Relaxed crystal structures

AcPtSb (P63/mmc), relaxed in r2SCAN:
{"group": "P6_3/mmc", "cell": {"a": 4.643, "c": 8.8}, "sites": [["Ac", "2a", 0, 0, 0], ["Pt", "2c", "1/3", "2/3", 0.25], ["Sb", "2d", "1/3", "2/3", 0.75]]}

AcPtAs (P213), relaxed in r2SCAN:
{"group": "P2_13", "cell": {"a": 6.694}, "sites": [["Ac", "4a", 0.0839, 0.0839, 0.0839], ["Pt", "4a", 0.4189, 0.4189, 0.4189], ["As", "4a", 0.8109, 0.8109, 0.8109]]}

ScNiAs (F-43m), relaxed in r2SCAN:
{"group": "F-43m", "cell": {"a": 5.793}, "sites": [["Sc", "4a", 0, 0, 0], ["Ni", "4c", 0.25, 0.25, 0.25], ["As", "4b", 0.5, 0.5, 0.5]]}

ScPtP (Pnma), relaxed in r2SCAN:
{"group": "Pnma", "cell": {"a": 6.675, "b": 3.829, "c": 7.412}, "sites": [["Sc", "4c", 0.0319, 0.25, 0.1817], ["Pt", "4c", 0.1557, 0.25, 0.5596], ["P", "4c", 0.2425, 0.25, 0.8742]]}

ScNiP (Pnma), relaxed in r2SCAN:
{"group": "Pnma", "cell": {"a": 6.326, "b": 3.73, "c": 7.034}, "sites": [["Sc", "4c", 0.0198, 0.25, 0.1858], ["Ni", "4c", 0.1401, 0.25, 0.5608], ["P", "4c", 0.2668, 0.25, 0.8825]]}

LuNiBi (F-43m), relaxed in r2SCAN:
{"group": "F-43m", "cell": {"a": 6.352}, "sites": [["Lu", "4a", 0, 0, 0], ["Ni", "4c", 0.25, 0.25, 0.25], ["Bi", "4b", 0.5, 0.5, 0.5]]}

YPdBi (F-43m), relaxed in r2SCAN:
{"group": "F-43m", "cell": {"a": 6.687}, "sites": [["Y", "4a", 0, 0, 0], ["Pd", "4c", 0.25, 0.25, 0.25], ["Bi", "4b", 0.5, 0.5, 0.5]]}
